Relaxed crystal structures

In2Mo3O12 (C2/c), relaxed in r2SCAN:
{"group": "C2/c", "cell": {"a": 7.478, "b": 11.679, "c": 10.709, "beta": 111.13}, "sites": [["In", "8f", 0.3307, 0.3887, 0.4084], ["Mo", "4e", 0, 0.119, 0.25], ["Mo", "8f", 0.1497, 0.3923, 0.0557], ["O", "8f", 0.1873, 0.0347, 0.2362], ["O", "8f", 0.1125, 0.1966, 0.4021], ["O", "8f", 0.2263, 0.318, 0.2134], ["O", "8f", 0.3775, 0.4433, 0.0431], ["O", "8f", 0.056, 0.2907, 0.9362], ["O", "8f", 0.9251, 0.4586, 0.0697]]}

Sc2Mo3O12 (C2/c), relaxed in r2SCAN:
{"group": "C2/c", "cell": {"a": 7.288, "b": 11.057, "c": 10.797, "beta": 109.65}, "sites": [["Sc", "8f", 0.3333, 0.3791, 0.4102], ["Mo", "4e", 0, 0.1222, 0.25], ["Mo", "8f", 0.1507, 0.3876, 0.059], ["O", "8f", 0.1839, 0.0323, 0.2262], ["O", "8f", 0.1272, 0.2018, 0.3993], ["O", "8f", 0.232, 0.311, 0.2129], ["O", "8f", 0.3769, 0.4499, 0.0432], ["O", "8f", 0.0502, 0.2809, 0.9383], ["O", "8f", 0.9311, 0.458, 0.0787]]}

Lu2Mo3O12 (P-421m), relaxed in r2SCAN:
{"group": "P-42_1m", "cell": {"a": 7.267, "c": 10.44}, "sites": [["Lu", "4e", 0.1851, 0.6851, 0.7387], ["Mo", "4e", 0.2058, 0.7058, 0.3557], ["Mo", "2a", 0, 0, 0], ["O", "4e", 0.1932, 0.6932, 0.5232], ["O", "4e", 0.3746, 0.8746, 0.309], ["O", "8f", 0.9918, 0.7756, 0.2954], ["O", "8f", 0.1931, 0.0404, 0.098]]}
